Relaxed point defects in BaAl10Ni8 (P4/mmm)

Each is one defect in a periodic cell, named by the atoms that it adds and removes. Nearby atoms may have rearranged, and its site needn't be the most stable one. Unless it was free, the lattice is the bulk crystal's, which may come from another functional.

One interstitial He atom (Al20Ba2HeNi16), relaxed in r2SCAN with the lattice free:
39
Lattice="4.0293 -4.0293 0.0019 0.003 -4.0343 17.4987 -0.008 0.008 -34.9956" pbc="T T T"
Al 2.035 -4.001 -26.225
Al 0.019 -1.987 -26.226
Al 2.033 -3.995 -23.353
Al 0.023 -1.985 -23.353
Al 2.033 -4.008 -20.461
Al 0.008 -1.984 -20.461
Ba 0.023 -4.006 -17.479
Al 2.039 -4.015 -14.493
Al 0.018 -1.993 -14.494
Ni 2.041 -6.023 -12.986
Ni 0.025 -4.007 -13.048
Al 2.04 -4.003 -11.6
Al 0.029 -1.992 -11.601
Ni 2.039 -6.021 -10.151
Ni 0.024 -4.007 -10.155
Al 2.039 -4.005 -8.727
Al 0.024 -1.991 -8.728
Ni 2.037 -6.019 -7.314
Ni 0.022 -4.005 -7.301
Al 2.037 -4.008 -5.855
Al 0.018 -1.989 -5.856
Ni 2.036 -6.018 -4.442
Ni 0.021 -4.004 -4.407
Al 2.036 -3.993 -2.962
Al 0.031 -1.989 -2.964
He 2.044 -6.026 0.009
Ba 0.026 -4.008 0.023
Al 2.045 -4.004 3.005
Al 0.038 -1.995 3.004
Ni 0.029 -4.011 4.448
Ni 2.044 -6.027 4.488
Al 2.044 -4.014 5.898
Al 0.026 -1.996 5.897
Ni 0.028 -4.011 7.343
Ni 2.043 -6.025 7.358
Ni 2.041 -6.023 10.195
Ni 0.026 -4.009 10.197
Ni 2.04 -6.022 13.027
Ni 0.025 -4.008 13.093
